Relaxed structures from a DFT study of 4H-SiC (P63mc) with N on 2.78% of the C sites (1.3×10²¹ cm⁻³); periodic array of neutral dopants, site beside 4 Si (hexagonal), at the undoped r2SCAN lattice

They can include metastable forms, forms that only their symmetry keeps from distorting, and reference structures, such as a clean host or a free molecule. Many lattices were held, and may come from another functional.

A doped cell (35 C, 1 N and 36 Si atoms), relaxed in r2SCAN on the undoped crystal's lattice:
72
Lattice="9.2335 0 0 -4.6167 7.9964 0 0 0 10.0772" pbc="T T T"
Si 4.617 2.665 0.001
N 0 0 1.887
C 3.067 0.003 1.886
C 6.167 0.003 1.886
C 1.536 2.654 1.886
C 4.617 2.665 1.888
C 7.697 2.654 1.886
C 0 5.331 1.886
C 3.086 5.339 1.886
C 6.147 5.339 1.886
Si 0 1.804 2.526
Si 3.082 1.779 2.519
Si 6.152 1.779 2.519
Si -1.534 4.445 2.523
Si 1.534 4.445 2.523
Si 4.617 4.438 2.519
Si -3.054 7.094 2.526
Si 0 7.102 2.523
Si 3.054 7.094 2.526
C 0 1.766 4.401
C 3.079 1.777 4.411
C 6.155 1.777 4.411
C -1.54 4.442 4.414
C 1.54 4.442 4.414
C 4.617 4.442 4.411
C -3.087 7.113 4.401
C 0 7.109 4.414
C 3.087 7.113 4.401
Si 0 0 5.046
Si 3.079 0.004 5.038
Si 6.155 0.004 5.038
Si 1.543 2.664 5.038
Si 4.617 2.665 5.039
Si 7.691 2.664 5.038
Si 0 5.331 5.041
Si 3.081 5.328 5.038
Si 6.153 5.328 5.038
C 0 0 6.93
C 3.075 0 6.928
C 6.159 0 6.928
C -1.537 2.663 6.928
C 1.537 2.663 6.928
C 4.617 2.665 6.927
C -3.079 5.334 6.928
C 0 5.331 6.927
C 3.079 5.334 6.928
Si 1.538 0.888 7.561
Si 4.617 0.889 7.557
Si 7.695 0.888 7.561
Si 0 3.555 7.558
Si 3.078 3.554 7.557
Si 6.155 3.554 7.557
Si -1.538 6.219 7.558
Si 1.538 6.219 7.558
Si 4.617 6.22 7.561
C 1.533 0.885 9.47
C 4.617 0.888 9.452
C 7.7 0.885 9.47
C 0 3.553 9.452
C 3.078 3.554 9.452
C 6.156 3.554 9.452
C -1.539 6.22 9.452
C 1.539 6.22 9.452
C 4.617 6.226 9.47
Si 0 0 10.054
Si -1.539 2.67 10.076
Si 1.539 2.67 10.076
Si -3.074 5.328 10.076
Si 0 5.331 10.076
Si 3.074 5.328 10.076
Si -1.535 7.994 10.076
Si 1.535 7.994 10.076

A doped cell (35 C, 1 N and 36 Si atoms), relaxed in r2SCAN on the undoped crystal's lattice:
72
Lattice="9.2335 0 0 -4.6167 7.9964 0 0 0 10.0772" pbc="T T T"
C 3.078 0.001 1.886
C -1.539 2.667 1.885
C 1.539 2.666 1.886
C 4.616 2.666 1.886
C -3.077 5.331 1.885
C -0.001 5.331 1.885
C 3.078 5.337 1.905
C 1.544 7.994 1.906
C 4.611 7.994 1.905
Si -0.002 1.784 2.512
Si 3.078 1.777 2.514
Si 6.157 1.784 2.512
Si -1.539 4.443 2.514
Si 1.532 4.441 2.512
Si 4.623 4.441 2.512
Si -3.073 7.104 2.512
Si -0.005 7.104 2.512
Si 3.078 7.108 2.491
C -0.011 1.77 4.408
C 3.078 1.777 4.409
C 6.166 1.77 4.408
C -1.539 4.443 4.41
C 1.54 4.456 4.408
C 4.616 4.456 4.408
C -3.09 7.103 4.408
C 0.012 7.103 4.408
N 3.078 7.109 4.409
Si 0.023 0.014 5.044
Si 3.078 0.005 5.041
Si 6.132 0.014 5.044
Si -1.539 2.672 5.044
Si 1.543 2.664 5.041
Si 4.612 2.664 5.041
Si -3.073 5.329 5.044
Si -0.005 5.329 5.044
Si 3.078 5.305 5.043
C 3.078 -0.001 6.925
C -1.539 2.666 6.926
C 1.538 2.667 6.925
C 4.618 2.667 6.925
C -3.078 5.331 6.926
C 0 5.332 6.926
C 3.078 5.345 6.911
C 1.55 7.99 6.912
C 4.605 7.99 6.912
Si 1.538 0.889 7.551
Si 4.617 0.889 7.551
Si 7.694 0.893 7.557
Si -0.001 3.555 7.557
Si 3.078 3.555 7.551
Si 6.156 3.555 7.558
Si -1.539 6.219 7.557
Si 1.535 6.218 7.557
Si 4.62 6.218 7.557
C 1.534 0.887 9.45
C -0.001 3.555 9.45
C 6.156 3.555 9.45
C -1.539 6.22 9.45
C 4.621 0.886 9.45
C 7.694 0.888 9.451
C 3.078 3.559 9.45
C 1.539 6.221 9.45
C 4.616 6.221 9.45
Si -1.539 2.668 10.073
Si 1.537 2.667 10.072
Si 4.619 2.667 10.072
Si -3.076 5.331 10.073
Si -0.002 5.33 10.073
Si 3.078 5.336 10.075
Si -1.539 7.995 10.072
Si 1.542 7.995 10.076
Si 4.613 7.995 10.076
